Relaxed crystal structures

Na2OsO4 (P-62m), relaxed in r2SCAN+rVV10:
{"group": "P-62m", "cell": {"a": 9.415, "c": 3.153}, "sites": [["Na", "1a", 0, 0, 0], ["Na", "2d", "1/3", "2/3", 0.5], ["Na", "3g", 0.3029, 0, 0.5], ["Os", "3f", 0.6694, 0, 0], ["O", "3g", 0.5408, 0, 0.5], ["O", "3g", 0.8069, 0, 0.5], ["O", "6j", 0.2153, 0.4337, 0]]}

Pb2PtO4 (Pbam), relaxed in r2SCAN+rVV10:
{"group": "Pbam", "cell": {"a": 7.488, "b": 9.303, "c": 6.329}, "sites": [["Pb", "4g", 0.0841, 0.3229, 0], ["Pb", "4h", 0.1249, 0.6642, 0.5], ["Pt", "4e", 0, 0, 0.2513], ["O", "4g", 0.1194, 0.9033, 0], ["O", "4h", 0.1358, 0.9149, 0.5], ["O", "8i", 0.1656, 0.1707, 0.2508]]}
